Relaxed structures from a DFT study of the gas-phase ligand exchange AlF3 + SiH3N(CH3)2 → Al(N(CH3)2)F2 + SiH3F

They can include metastable forms and fragments. Learned potentials proposed many of the starting structures.

The reactants' complex (1 Al, 2 C, 3 F, 9 H, 1 N and 1 Si atoms, singlet), relaxed in ωB97X-D3(BJ):
17
pbc="F F F"
Al -1.767 -0.616 0.142
F -2.479 -0.132 -1.285
F -2.252 0.189 1.52
F -1.53 -2.257 0.315
C 0.682 -0.658 -1.23
H 1.697 -0.279 -1.434
H 0.724 -1.733 -1.012
H 0.051 -0.504 -2.118
N 0.08 0.056 -0.072
C 0.001 1.517 -0.34
H -0.602 1.688 -1.243
H -0.486 2.016 0.509
H 1.009 1.939 -0.489
Si 1.031 -0.256 1.422
H 2.419 0.179 1.12
H 0.976 -1.706 1.689
H 0.448 0.557 2.505
